Relaxed structures from a DFT study of these cases:
- a 2-atom Mn cluster on α-cristobalite SiO2(101) with 4.9 single silanols per nm²
- a single Mn adatom on α-cristobalite SiO2(101) with 4.9 single silanols per nm²
- a 3-atom Mn cluster on α-cristobalite SiO2(101) with 4.9 single silanols per nm²
- a 4-atom Mn cluster on α-cristobalite SiO2(101) with 4.9 single silanols per nm²
- a 5-atom Mn cluster on α-cristobalite SiO2(101) with 4.9 single silanols per nm²
- a 6-atom Mn cluster on α-cristobalite SiO2(101) with 4.9 single silanols per nm²

They can include metastable forms and reference structures, such as a clean host or a free molecule. Learned potentials proposed many of the starting structures, and made any amorphous part.

A slab (H16Mn6O64Si32, net moment 26 μB), relaxed in r2SCAN+rVV10 with the first 40 atoms held:
118
Lattice="12.8567 0 0 -2.0524 12.6918 0 0 0 26.8" pbc="T T F"
H 7.08 2.814 2
H 3.353 5.987 2
H -0.375 9.16 2
H 8.755 12.333 2
H 1.73 0.184 2.474
H 10.859 3.357 2.474
H 7.132 6.53 2.474
H 3.405 9.703 2.474
O 5.86 1.102 3.332
O 2.133 4.275 3.332
O 11.262 7.448 3.332
O 7.535 10.621 3.332
Si 6.589 2.542 3.355
Si 2.862 5.715 3.355
Si -0.866 8.888 3.355
Si 8.264 12.061 3.355
Si 2.254 0.294 3.843
O 9.267 0.518 3.774
Si 11.383 3.467 3.843
O 5.539 3.691 3.774
Si 7.656 6.64 3.843
O 1.812 6.864 3.774
Si 3.929 9.813 3.843
O 10.941 10.037 3.774
O 0 2.816 3.898
O 9.129 5.989 3.898
O 5.402 9.162 3.898
O 1.675 12.335 3.898
Si 5.232 0.017 4.345
O 2.383 1.84 4.29
Si 1.505 3.19 4.345
O 11.512 5.013 4.29
Si 10.634 6.363 4.345
O 7.785 8.186 4.29
Si 6.907 9.536 4.345
O 4.058 11.359 4.29
O 7.806 2.578 4.414
O 4.078 5.75 4.414
O 0.351 8.923 4.414
O 9.48 12.096 4.414
Si 10.776 11.238 4.847
Si 9.106 1.72 4.857
O 10.41 2.673 4.866
Si 5.377 4.897 4.862
O 6.686 5.844 4.863
Si 1.644 8.063 4.851
O 2.952 9.016 4.868
O -0.772 12.188 4.867
O 5.25 0.623 5.844
O 1.529 3.823 5.829
O 10.691 7.007 5.817
O 6.955 10.15 5.835
O 1.399 7.491 6.34
O 10.543 10.656 6.333
O 8.922 1.168 6.367
O 5.186 4.393 6.389
O 0.146 2.1 7.244
O 9.269 5.275 7.189
Si 10.023 6.709 7.244
O 5.489 8.45 7.213
Si 4.617 0.374 7.306
Si 0.884 3.542 7.277
Si 6.287 9.855 7.271
O 1.762 11.659 7.307
O -0.166 4.717 7.633
O 8.966 7.885 7.569
O 5.273 11.074 7.595
O 3.625 1.595 7.661
Si 9.423 1.348 7.902
Si 5.667 4.576 7.931
Si 1.919 7.647 7.865
Si 11.065 10.816 7.854
O 3.395 7.019 7.99
O -0.326 10.158 7.998
O 10.9 0.745 8.109
O 7.15 3.968 8.115
O 9.501 2.903 8.333
O 2.04 9.203 8.297
O -1.651 12.367 8.275
O 5.801 0.357 8.412
Si 12.454 1.073 8.383
O 2.053 3.585 8.394
Si 8.701 4.303 8.364
O 5.761 6.121 8.418
O 11.172 6.744 8.378
Si 4.891 7.488 8.387
O 7.437 9.826 8.413
Si 1.191 10.575 8.364
Si 8.788 9.003 8.726
Si 5.087 12.205 8.734
O 8.387 0.526 8.838
Si 3.374 2.739 8.783
Si -0.384 5.862 8.762
O 0.903 6.84 8.832
O 10.038 10.013 8.809
O 4.644 3.735 8.86
O -0.185 1.752 9.845
O 8.911 5.082 9.788
O 4.854 8.349 9.757
O 1.34 11.288 9.82
H 8.655 7.198 10.072
O 8.658 8.169 10.143
H 4.6 10.508 10.088
H 0.711 1.701 10.206
O 3.008 2.061 10.216
H 9.783 4.99 10.197
O -0.762 5.184 10.191
O 4.929 11.423 10.174
H -0.334 4.358 10.434
H 3.543 1.321 10.518
H 5.485 8.371 10.517
H 1.158 10.769 10.606
Mn 6.267 11.105 11.869
Mn 7.966 9.062 11.976
Mn 8.606 11.401 12.882
Mn 5.847 9.065 13.463
Mn 6.429 11.456 14.473
Mn 8.257 9.338 14.587

A slab (H16Mn6O64Si32, net moment 26 μB), relaxed in r2SCAN+rVV10 with the first 40 atoms held:
118
Lattice="12.8567 0 0 -2.0524 12.6918 0 0 0 26.8" pbc="T T F"
H 7.08 2.814 2
H 3.353 5.987 2
H -0.375 9.16 2
H 8.755 12.333 2
H 1.73 0.184 2.474
H 10.859 3.357 2.474
H 7.132 6.53 2.474
H 3.405 9.703 2.474
O 5.86 1.102 3.332
O 2.133 4.275 3.332
O 11.262 7.448 3.332
O 7.535 10.621 3.332
Si 6.589 2.542 3.355
Si 2.862 5.715 3.355
Si -0.866 8.888 3.355
Si 8.264 12.061 3.355
Si 2.254 0.294 3.843
O 9.267 0.518 3.774
Si 11.383 3.467 3.843
O 5.539 3.691 3.774
Si 7.656 6.64 3.843
O 1.812 6.864 3.774
Si 3.929 9.813 3.843
O 10.941 10.037 3.774
O 0 2.816 3.898
O 9.129 5.989 3.898
O 5.402 9.162 3.898
O 1.675 12.335 3.898
Si 5.232 0.017 4.345
O 2.383 1.84 4.29
Si 1.505 3.19 4.345
O 11.512 5.013 4.29
Si 10.634 6.363 4.345
O 7.785 8.186 4.29
Si 6.907 9.536 4.345
O 4.058 11.359 4.29
O 7.806 2.578 4.414
O 4.078 5.75 4.414
O 0.351 8.923 4.414
O 9.48 12.096 4.414
Si 9.101 1.717 4.848
Si 5.381 4.895 4.84
Si 10.781 11.239 4.85
O 10.406 2.671 4.865
O 6.681 5.85 4.862
Si 1.648 8.065 4.853
O 2.952 9.017 4.861
O -0.776 12.197 4.862
O 5.242 0.663 5.827
O 1.53 3.804 5.84
O 10.649 7.01 5.823
O 6.941 10.155 5.833
O 8.877 1.127 6.333
O 5.21 4.294 6.324
O 1.437 7.488 6.346
O 10.608 10.665 6.347
Si 4.635 0.378 7.291
O 0.081 2.162 7.289
Si 0.887 3.562 7.296
O 9.299 5.331 7.296
Si 10.034 6.776 7.291
O 5.471 8.545 7.303
Si 6.304 9.928 7.296
O 1.842 11.634 7.262
O 5.311 11.156 7.624
O 3.578 1.544 7.687
O -0.11 4.776 7.653
O 9.006 7.956 7.663
Si 9.416 1.299 7.847
Si 5.738 4.537 7.831
Si 1.988 7.655 7.862
Si -1.73 10.861 7.868
O 10.876 0.628 7.999
O 7.202 3.891 8.049
O 3.452 6.998 7.997
O -0.258 10.241 8.075
O 9.59 2.866 8.211
O 5.868 6.096 8.187
Si 12.388 1.072 8.346
Si 8.745 4.229 8.336
O 2.119 9.211 8.272
O -1.626 12.424 8.272
O 5.811 0.436 8.393
O 2.055 3.535 8.42
O 11.227 6.81 8.381
Si 4.97 7.428 8.363
O 7.474 9.929 8.41
Si 1.286 10.59 8.378
Si 3.425 2.752 8.742
O 4.669 3.775 8.774
Si -0.334 5.929 8.769
Si 8.808 9.105 8.799
O 10.093 10.09 8.835
Si 5.068 12.263 8.78
O 8.399 0.561 8.858
O 0.968 6.878 8.851
O 12.526 1.785 9.805
O 5.133 8.052 9.847
O 8.915 4.83 9.864
O 1.434 11.259 9.851
H 9.824 4.924 10.194
O -0.746 5.269 10.199
H 2.322 11.295 10.229
O 4.719 11.549 10.195
O 3.449 2.24 10.3
O 8.557 8.472 10.262
H 5.138 10.704 10.396
H -0.207 4.554 10.549
H 5.372 7.419 10.547
H 12.179 1.324 10.572
H 3.063 1.398 10.561
H 9.3 8.284 10.837
Mn 7.364 4.678 11.411
Mn 5.021 3.398 11.453
Mn 7.124 2.36 12.555
Mn 5.423 5.538 12.888
Mn 5.125 3.194 14.083
Mn 7.634 4.531 14.061

A slab (H16Mn6O64Si32), relaxed in r2SCAN+rVV10 with the first 40 atoms held:
118
Lattice="12.8567 0 0 -2.0524 12.6918 0 0 0 26.8" pbc="T T F"
H 7.08 2.814 2
H 3.353 5.987 2
H -0.375 9.16 2
H 8.755 12.333 2
H 1.73 0.184 2.474
H 10.859 3.357 2.474
H 7.132 6.53 2.474
H 3.405 9.703 2.474
O 5.86 1.102 3.332
O 2.133 4.275 3.332
O 11.262 7.448 3.332
O 7.535 10.621 3.332
Si 6.589 2.542 3.355
Si 2.862 5.715 3.355
Si -0.866 8.888 3.355
Si 8.264 12.061 3.355
Si 2.254 0.294 3.843
O 9.267 0.518 3.774
Si 11.383 3.467 3.843
O 5.539 3.691 3.774
Si 7.656 6.64 3.843
O 1.812 6.864 3.774
Si 3.929 9.813 3.843
O 10.941 10.037 3.774
O 0 2.816 3.898
O 9.129 5.989 3.898
O 5.402 9.162 3.898
O 1.675 12.335 3.898
Si 5.232 0.017 4.345
O 2.383 1.84 4.29
Si 1.505 3.19 4.345
O 11.512 5.013 4.29
Si 10.634 6.363 4.345
O 7.785 8.186 4.29
Si 6.907 9.536 4.345
O 4.058 11.359 4.29
O 7.806 2.578 4.414
O 4.078 5.75 4.414
O 0.351 8.923 4.414
O 9.48 12.096 4.414
Si 9.1 1.72 4.847
Si 10.783 11.24 4.846
O 10.409 2.669 4.864
Si 5.377 4.891 4.854
O 6.679 5.847 4.866
Si 1.648 8.064 4.851
O 2.954 9.014 4.866
O -0.774 12.196 4.862
O 5.289 0.651 5.826
O 1.565 3.848 5.821
O 10.63 7.005 5.828
O 6.905 10.147 5.841
O 8.864 1.145 6.335
O 1.421 7.479 6.339
O 10.624 10.647 6.338
O 5.19 4.306 6.351
O 0.17 2.094 7.12
O 9.272 5.271 7.241
O 1.914 11.565 7.218
Si 4.681 0.323 7.277
Si 0.913 3.524 7.257
Si 10.037 6.695 7.294
O 5.567 8.45 7.337
Si 6.318 9.886 7.322
O 3.602 1.473 7.643
O -0.122 4.686 7.664
O 8.994 7.849 7.744
O 5.299 11.068 7.725
Si 9.438 1.31 7.837
Si -1.689 10.856 7.848
O 10.914 0.662 7.908
Si 5.704 4.45 7.881
Si 1.969 7.606 7.855
O 3.443 6.958 7.964
O 7.186 3.846 8.066
O -0.212 10.256 8.058
Si 12.431 1.087 8.242
O -1.606 12.421 8.229
O 9.581 2.862 8.258
O 5.794 5.996 8.335
O 2.118 9.151 8.3
O 5.836 0.382 8.402
O 2.073 3.489 8.394
Si 8.726 4.228 8.365
O 11.238 6.723 8.367
Si 4.95 7.375 8.376
O 7.545 9.924 8.377
Si 1.339 10.562 8.363
Si 3.393 2.638 8.736
O 8.449 0.524 8.84
O 4.676 3.612 8.821
Si -0.335 5.838 8.786
O 0.97 6.796 8.834
Si 8.861 9.089 8.769
O 10.159 10.03 8.8
Si 5.106 12.239 8.836
O -0.271 1.91 9.649
O 8.875 4.916 9.831
O 5.072 8.082 9.829
O 1.55 11.268 9.815
O 3.077 1.912 10.199
H 9.745 4.862 10.247
O -0.726 5.205 10.224
O 8.675 8.518 10.315
H 2.394 11.113 10.259
O 4.782 11.663 10.309
H 3.639 1.143 10.383
H 11.96 1.563 10.385
H 8.434 7.587 10.407
H -0.31 4.391 10.534
H 4.776 7.625 10.618
H 5.527 11.398 10.88
Mn 1.208 1.386 11.362
Mn 8.288 12.543 11.562
Mn 10.762 11.766 11.742
Mn 8.344 9.973 11.926
Mn 12.017 1.275 13.003
Mn 9.249 11.407 13.841

A slab (H16Mn6O64Si32), relaxed in r2SCAN+rVV10 with the first 40 atoms held:
118
Lattice="12.8567 0 0 -2.0524 12.6918 0 0 0 26.8" pbc="T T F"
H 7.08 2.814 2
H 3.353 5.987 2
H -0.375 9.16 2
H 8.755 12.333 2
H 1.73 0.184 2.474
H 10.859 3.357 2.474
H 7.132 6.53 2.474
H 3.405 9.703 2.474
O 5.86 1.102 3.332
O 2.133 4.275 3.332
O 11.262 7.448 3.332
O 7.535 10.621 3.332
Si 6.589 2.542 3.355
Si 2.862 5.715 3.355
Si -0.866 8.888 3.355
Si 8.264 12.061 3.355
Si 2.254 0.294 3.843
O 9.267 0.518 3.774
Si 11.383 3.467 3.843
O 5.539 3.691 3.774
Si 7.656 6.64 3.843
O 1.812 6.864 3.774
Si 3.929 9.813 3.843
O 10.941 10.037 3.774
O 0 2.816 3.898
O 9.129 5.989 3.898
O 5.402 9.162 3.898
O 1.675 12.335 3.898
Si 5.232 0.017 4.345
O 2.383 1.84 4.29
Si 1.505 3.19 4.345
O 11.512 5.013 4.29
Si 10.634 6.363 4.345
O 7.785 8.186 4.29
Si 6.907 9.536 4.345
O 4.058 11.359 4.29
O 7.806 2.578 4.414
O 4.078 5.75 4.414
O 0.351 8.923 4.414
O 9.48 12.096 4.414
Si 5.382 4.896 4.841
Si 1.65 8.059 4.843
Si 9.102 1.718 4.852
O 10.408 2.67 4.864
O 6.679 5.854 4.861
O 2.946 9.023 4.862
Si 10.785 11.233 4.858
O -0.777 12.2 4.861
O 5.18 0.651 5.842
O 1.524 3.845 5.82
O 10.646 7.024 5.817
O 6.936 10.204 5.812
O 8.861 1.157 6.347
O 5.225 4.314 6.338
O 1.478 7.391 6.303
O 10.678 10.599 6.341
O 5.39 8.645 7.23
Si 6.242 10.018 7.249
Si 4.582 0.53 7.336
O 0.03 2.27 7.276
Si 0.834 3.663 7.264
O 9.231 5.401 7.287
Si 9.991 6.829 7.275
O 1.708 11.835 7.467
O -0.15 4.903 7.58
O 8.967 8.035 7.603
O 5.266 11.267 7.557
O 3.631 1.785 7.708
Si 5.744 4.64 7.836
Si 1.968 7.687 7.815
Si 9.396 1.378 7.862
Si 11.09 10.911 7.885
O 10.851 0.725 8.021
O 2.079 9.287 7.984
O 7.175 3.978 8.145
O 5.887 6.222 8.098
O 3.435 7.093 8.12
O -1.687 12.498 8.081
O 9.545 2.945 8.213
Si 12.377 1.155 8.349
Si 4.974 7.532 8.334
O -0.305 10.317 8.284
O 5.791 0.555 8.406
O 2.001 3.709 8.393
Si 8.732 4.326 8.398
O 11.165 6.886 8.389
O 7.387 10.001 8.39
Si 1.268 10.605 8.41
Si -0.376 6.014 8.741
Si 8.731 9.168 8.743
Si 5.037 12.351 8.739
Si 3.39 2.989 8.762
O 4.646 3.987 8.828
O 0.911 6.996 8.825
O 9.998 10.164 8.812
O 8.373 0.625 8.871
O 12.57 1.742 9.838
O 5.199 8.13 9.827
O 8.951 4.938 9.884
H 2.127 0.071 9.982
O 1.729 10.851 9.991
H 2.692 10.952 10.135
O 4.625 11.582 10.123
H 9.85 4.904 10.237
O -0.731 5.311 10.164
H 6.105 8.104 10.164
O 8.37 8.486 10.175
O 3.138 2.502 10.315
H -0.22 4.552 10.459
H 8.954 7.809 10.528
H 5.225 10.913 10.47
H 3.9 2.374 10.891
Mn 1.388 1.305 10.969
Mn 0.36 11.676 11.41
Mn 11.72 1.03 11.532
Mn 10.818 11.559 12.307
Mn 1.238 0.684 13.524
Mn 11.521 0.658 14.031

A slab (H16Mn6O64Si32), relaxed in r2SCAN+rVV10 with the first 40 atoms held:
118
Lattice="12.8567 0 0 -2.0524 12.6918 0 0 0 26.8" pbc="T T F"
H 7.08 2.814 2
H 3.353 5.987 2
H -0.375 9.16 2
H 8.755 12.333 2
H 1.73 0.184 2.474
H 10.859 3.357 2.474
H 7.132 6.53 2.474
H 3.405 9.703 2.474
O 5.86 1.102 3.332
O 2.133 4.275 3.332
O 11.262 7.448 3.332
O 7.535 10.621 3.332
Si 6.589 2.542 3.355
Si 2.862 5.715 3.355
Si -0.866 8.888 3.355
Si 8.264 12.061 3.355
Si 2.254 0.294 3.843
O 9.267 0.518 3.774
Si 11.383 3.467 3.843
O 5.539 3.691 3.774
Si 7.656 6.64 3.843
O 1.812 6.864 3.774
Si 3.929 9.813 3.843
O 10.941 10.037 3.774
O 0 2.816 3.898
O 9.129 5.989 3.898
O 5.402 9.162 3.898
O 1.675 12.335 3.898
Si 5.232 0.017 4.345
O 2.383 1.84 4.29
Si 1.505 3.19 4.345
O 11.512 5.013 4.29
Si 10.634 6.363 4.345
O 7.785 8.186 4.29
Si 6.907 9.536 4.345
O 4.058 11.359 4.29
O 7.806 2.578 4.414
O 4.078 5.75 4.414
O 0.351 8.923 4.414
O 9.48 12.096 4.414
Si 1.649 8.063 4.848
Si 10.782 11.241 4.83
Si 9.106 1.722 4.855
O 10.413 2.67 4.864
Si 5.378 4.894 4.853
O 6.681 5.848 4.861
O 2.949 9.023 4.862
O -0.776 12.199 4.865
O 5.284 0.625 5.837
O 10.647 7.012 5.819
O 6.95 10.158 5.837
O 1.478 3.764 5.863
O 1.465 7.458 6.333
O 10.602 10.617 6.303
O 8.926 1.172 6.367
O 5.197 4.334 6.356
O 5.45 8.516 7.236
Si 4.656 0.434 7.305
O 9.3 5.264 7.256
Si 10.035 6.708 7.274
Si 6.286 9.895 7.279
Si 0.938 3.581 7.375
O 1.787 11.726 7.362
O 0.189 2.147 7.529
O 3.668 1.661 7.616
O 8.925 7.823 7.672
O 5.286 11.107 7.652
O -0.109 4.745 7.764
Si 1.53 8.041 7.846
Si 10.661 11.181 7.81
Si 9.025 1.695 7.9
Si 5.313 4.893 7.877
O 0.65 9.397 7.897
O 9.764 12.518 7.914
O 4.428 6.232 8.029
O 8.169 3.045 8.087
O 6.832 5.265 8.268
O 3.03 8.432 8.278
Si 0.777 10.935 8.338
O -0.702 11.571 8.269
O 5.832 0.407 8.415
Si 11.991 1.339 8.44
O 10.539 2.034 8.351
O 2.169 3.645 8.418
Si 8.306 4.627 8.378
O 11.218 6.786 8.358
Si 4.516 7.802 8.364
O 7.438 9.838 8.418
Si 8.778 9.012 8.746
O 10.05 10.008 8.735
Si 3.472 2.755 8.796
Si -0.342 5.94 8.836
O 0.937 6.928 8.847
Si 5.098 12.237 8.787
O 8.425 0.534 8.857
O 4.749 3.747 8.862
O 5.152 8.015 9.837
O 8.851 5.024 9.857
O 1.328 11.046 9.89
O 12.49 1.226 10.005
O 3.298 1.894 10.144
H 9.779 4.88 10.078
H 2.158 11.508 10.076
O 4.867 11.447 10.192
O -0.639 5.269 10.28
O 8.831 8.48 10.296
H 5.062 8.877 10.256
H 0.183 1.911 10.418
H 8.545 7.586 10.521
H 3.031 2.251 10.999
H -0.709 5.898 11.022
H 5.051 11.897 11.02
Mn 10.54 9.591 11.303
Mn 0.091 10.655 11.626
Mn 10.725 12.306 11.565
Mn 2.06 0.264 12.965
Mn -0.653 8.397 12.962
Mn -1.508 10.767 13.601

A slab (H16Mn6O64Si32, net moment 16 μB), relaxed in r2SCAN+rVV10 with the first 40 atoms held:
118
Lattice="12.8567 0 0 -2.0524 12.6918 0 0 0 26.8" pbc="T T F"
H 7.08 2.814 2
H 3.353 5.987 2
H -0.375 9.16 2
H 8.755 12.333 2
H 1.73 0.184 2.474
H 10.859 3.357 2.474
H 7.132 6.53 2.474
H 3.405 9.703 2.474
O 5.86 1.102 3.332
O 2.133 4.275 3.332
O 11.262 7.448 3.332
O 7.535 10.621 3.332
Si 6.589 2.542 3.355
Si 2.862 5.715 3.355
Si -0.866 8.888 3.355
Si 8.264 12.061 3.355
Si 2.254 0.294 3.843
O 9.267 0.518 3.774
Si 11.383 3.467 3.843
O 5.539 3.691 3.774
Si 7.656 6.64 3.843
O 1.812 6.864 3.774
Si 3.929 9.813 3.843
O 10.941 10.037 3.774
O 0 2.816 3.898
O 9.129 5.989 3.898
O 5.402 9.162 3.898
O 1.675 12.335 3.898
Si 5.232 0.017 4.345
O 2.383 1.84 4.29
Si 1.505 3.19 4.345
O 11.512 5.013 4.29
Si 10.634 6.363 4.345
O 7.785 8.186 4.29
Si 6.907 9.536 4.345
O 4.058 11.359 4.29
O 7.806 2.578 4.414
O 4.078 5.75 4.414
O 0.351 8.923 4.414
O 9.48 12.096 4.414
Si 1.644 8.061 4.848
Si 9.107 1.722 4.856
O 10.411 2.674 4.864
Si 5.377 4.895 4.857
O 6.682 5.848 4.862
O 2.95 9.017 4.867
Si 10.782 11.238 4.852
O -0.772 12.193 4.865
O 5.23 0.647 5.83
O 1.532 3.835 5.822
O 10.699 7.021 5.808
O 6.909 10.142 5.847
O 1.387 7.458 6.32
O 8.93 1.18 6.371
O 5.196 4.345 6.366
O 10.601 10.663 6.352
O 0.156 2.118 7.24
O 9.243 5.318 7.168
Si 10.02 6.738 7.232
Si 4.602 0.422 7.294
Si 0.882 3.564 7.268
O 5.458 8.518 7.337
Si 6.282 9.902 7.317
O 1.802 11.68 7.341
O 8.979 7.93 7.548
O -0.175 4.734 7.616
O 3.584 1.618 7.653
O 5.312 11.15 7.676
Si 1.93 7.613 7.835
Si 9.448 1.394 7.896
Si 5.686 4.561 7.898
O 3.394 6.962 7.947
Si 11.102 10.84 7.882
O 10.914 0.771 8.109
O 7.166 3.948 8.106
O -0.283 10.214 8.101
O 2.073 9.178 8.22
O 9.547 2.954 8.302
Si 8.708 4.332 8.344
O 5.793 6.113 8.32
O -1.643 12.395 8.294
O 5.805 0.47 8.374
Si 12.465 1.102 8.388
O 2.048 3.622 8.387
O 11.164 6.757 8.371
Si 4.868 7.446 8.416
O 7.469 9.875 8.422
Si 1.267 10.561 8.378
Si 8.809 9.03 8.72
Si 5.083 12.334 8.747
Si 3.368 2.777 8.772
O 4.66 3.74 8.844
Si -0.39 5.875 8.75
O 0.898 6.849 8.823
O 10.069 10.024 8.822
O 8.409 0.609 8.86
O -0.178 1.799 9.841
O 8.917 5.12 9.765
O 4.743 8.069 9.885
O 1.575 11.192 9.859
H 8.672 7.188 10.029
O 8.663 8.16 10.12
H 0.706 1.727 10.225
O 2.999 2.126 10.216
H 9.788 5.02 10.177
O -0.775 5.189 10.172
O 4.809 11.704 10.249
H -0.363 4.35 10.404
H 3.904 11.384 10.394
H 5.446 8.448 10.471
H 1.278 10.687 10.622
H 3.641 1.565 10.656
Mn 6.183 11.013 11.717
Mn 7.958 9.009 11.931
Mn 8.299 11.246 13.124
Mn 5.654 8.876 13.165
Mn 6.021 11.133 14.387
Mn 7.799 9.158 14.585

A slab (H16Mn6O64Si32, net moment 16 μB), relaxed in r2SCAN+rVV10 with the first 40 atoms held:
118
Lattice="12.8567 0 0 -2.0524 12.6918 0 0 0 26.8" pbc="T T F"
H 7.08 2.814 2
H 3.353 5.987 2
H -0.375 9.16 2
H 8.755 12.333 2
H 1.73 0.184 2.474
H 10.859 3.357 2.474
H 7.132 6.53 2.474
H 3.405 9.703 2.474
O 5.86 1.102 3.332
O 2.133 4.275 3.332
O 11.262 7.448 3.332
O 7.535 10.621 3.332
Si 6.589 2.542 3.355
Si 2.862 5.715 3.355
Si -0.866 8.888 3.355
Si 8.264 12.061 3.355
Si 2.254 0.294 3.843
O 9.267 0.518 3.774
Si 11.383 3.467 3.843
O 5.539 3.691 3.774
Si 7.656 6.64 3.843
O 1.812 6.864 3.774
Si 3.929 9.813 3.843
O 10.941 10.037 3.774
O 0 2.816 3.898
O 9.129 5.989 3.898
O 5.402 9.162 3.898
O 1.675 12.335 3.898
Si 5.232 0.017 4.345
O 2.383 1.84 4.29
Si 1.505 3.19 4.345
O 11.512 5.013 4.29
Si 10.634 6.363 4.345
O 7.785 8.186 4.29
Si 6.907 9.536 4.345
O 4.058 11.359 4.29
O 7.806 2.578 4.414
O 4.078 5.75 4.414
O 0.351 8.923 4.414
O 9.48 12.096 4.414
Si 10.777 11.238 4.847
Si 9.107 1.721 4.857
O 10.41 2.674 4.864
Si 5.377 4.897 4.862
O 6.685 5.844 4.862
Si 1.645 8.064 4.851
O 2.952 9.016 4.866
O -0.772 12.189 4.866
O 5.25 0.62 5.844
O 1.529 3.823 5.827
O 10.692 7.009 5.814
O 6.95 10.144 5.839
O 1.396 7.491 6.339
O 10.543 10.66 6.334
O 8.924 1.176 6.37
O 5.187 4.389 6.387
O 0.151 2.095 7.242
O 9.26 5.273 7.174
Si 10.016 6.705 7.236
O 5.476 8.454 7.224
Si 4.612 0.371 7.303
Si 0.883 3.539 7.275
Si 6.282 9.852 7.274
O 1.758 11.657 7.307
O -0.169 4.712 7.63
O 8.955 7.879 7.556
O 5.278 11.079 7.603
O 3.623 1.593 7.658
Si 9.422 1.361 7.904
Si 5.66 4.575 7.93
Si 1.906 7.645 7.867
Si 11.058 10.817 7.858
O 3.381 7.017 7.998
O -0.332 10.164 8.009
O 10.897 0.76 8.115
O 7.145 3.975 8.124
O 9.494 2.915 8.343
O 2.029 9.2 8.301
O -1.667 12.365 8.289
O 5.793 0.352 8.414
Si 12.452 1.079 8.388
O 2.053 3.585 8.39
Si 8.695 4.314 8.361
O 5.75 6.12 8.41
O 11.159 6.736 8.374
Si 4.875 7.484 8.392
O 7.429 9.815 8.42
Si 1.186 10.575 8.366
Si 8.784 8.991 8.716
Si 5.088 12.218 8.731
O 8.384 0.537 8.838
Si 3.371 2.738 8.78
Si -0.395 5.856 8.758
O 0.886 6.84 8.831
O 10.032 9.998 8.802
O 4.641 3.732 8.859
O -0.182 1.774 9.841
O 8.915 5.114 9.774
O 4.828 8.317 9.777
O 1.349 11.289 9.82
H 8.655 7.167 10.054
O 8.653 8.141 10.128
H 4.548 10.566 10.14
H 0.707 1.708 10.214
O 3.004 2.055 10.209
H 9.789 5.018 10.18
O -0.779 5.173 10.182
O 4.949 11.453 10.186
H -0.377 4.328 10.409
H 3.52 1.298 10.5
H 5.526 8.411 10.468
H 1.153 10.777 10.609
Mn 6.381 11.172 11.77
Mn 8.101 9.09 11.941
Mn 8.585 11.354 13.035
Mn 5.872 9.082 13.295
Mn 6.383 11.355 14.433
Mn 8.105 9.329 14.587

A slab (H16Mn6O64Si32), relaxed in r2SCAN+rVV10 with the first 40 atoms held:
118
Lattice="12.8567 0 0 -2.0524 12.6918 0 0 0 26.8" pbc="T T F"
H 7.08 2.814 2
H 3.353 5.987 2
H -0.375 9.16 2
H 8.755 12.333 2
H 1.73 0.184 2.474
H 10.859 3.357 2.474
H 7.132 6.53 2.474
H 3.405 9.703 2.474
O 5.86 1.102 3.332
O 2.133 4.275 3.332
O 11.262 7.448 3.332
O 7.535 10.621 3.332
Si 6.589 2.542 3.355
Si 2.862 5.715 3.355
Si -0.866 8.888 3.355
Si 8.264 12.061 3.355
Si 2.254 0.294 3.843
O 9.267 0.518 3.774
Si 11.383 3.467 3.843
O 5.539 3.691 3.774
Si 7.656 6.64 3.843
O 1.812 6.864 3.774
Si 3.929 9.813 3.843
O 10.941 10.037 3.774
O 0 2.816 3.898
O 9.129 5.989 3.898
O 5.402 9.162 3.898
O 1.675 12.335 3.898
Si 5.232 0.017 4.345
O 2.383 1.84 4.29
Si 1.505 3.19 4.345
O 11.512 5.013 4.29
Si 10.634 6.363 4.345
O 7.785 8.186 4.29
Si 6.907 9.536 4.345
O 4.058 11.359 4.29
O 7.806 2.578 4.414
O 4.078 5.75 4.414
O 0.351 8.923 4.414
O 9.48 12.096 4.414
Si 5.382 4.896 4.841
Si 1.65 8.06 4.844
Si 9.103 1.719 4.852
O 10.408 2.672 4.864
O 6.679 5.854 4.861
O 2.947 9.024 4.862
Si 10.784 11.232 4.855
O -0.776 12.197 4.862
O 5.183 0.639 5.845
O 1.519 3.853 5.818
O 10.651 7.033 5.812
O 6.931 10.206 5.812
O 8.874 1.159 6.348
O 5.233 4.307 6.336
O 1.48 7.405 6.311
O 10.665 10.583 6.332
Si 4.593 0.533 7.342
O 0.048 2.28 7.29
Si 0.846 3.676 7.272
O 9.235 5.419 7.286
Si 10.001 6.843 7.272
O 5.394 8.662 7.251
Si 6.246 10.034 7.257
O 1.713 11.844 7.504
O -0.14 4.91 7.603
O 8.983 8.054 7.598
O 5.277 11.288 7.568
O 3.644 1.794 7.693
Si 5.758 4.643 7.83
Si 1.978 7.696 7.822
Si 9.416 1.393 7.859
Si 11.089 10.907 7.867
O 10.868 0.739 8.033
O 2.092 9.295 8.004
O -1.675 12.495 8.039
O 7.191 3.985 8.14
O 5.898 6.228 8.075
O 3.444 7.095 8.118
O 9.566 2.963 8.199
Si 12.403 1.151 8.349
Si 4.983 7.533 8.34
O -0.31 10.3 8.257
O 5.806 0.573 8.407
O 2.026 3.729 8.386
Si 8.746 4.339 8.395
O 11.177 6.902 8.382
O 7.402 10.02 8.387
Si 1.258 10.603 8.42
Si 8.739 9.18 8.743
Si 3.408 2.995 8.751
O 4.667 3.99 8.828
Si -0.37 6.03 8.755
O 0.921 7.008 8.835
O 10.006 10.179 8.823
Si 5.055 12.376 8.75
O 8.39 0.653 8.875
O -0.249 1.703 9.845
O 5.206 8.096 9.844
O 8.968 4.944 9.884
H 1.949 0.029 10.011
O 1.646 10.834 10.022
O 4.659 11.632 10.148
H 9.868 4.916 10.234
O -0.752 5.359 10.183
H 6.117 8.103 10.169
O 8.372 8.489 10.169
H 2.596 10.898 10.222
O 3.153 2.484 10.295
H 8.94 7.794 10.512
H -0.198 4.686 10.592
H 5.3 11.042 10.554
H 3.902 2.259 10.858
Mn 1.432 1.377 11.063
Mn 0.208 11.644 11.392
Mn 11.681 1.253 11.551
Mn -1.884 12.156 12.887
Mn 2.301 0.697 13.549
Mn 0.024 1.992 13.675
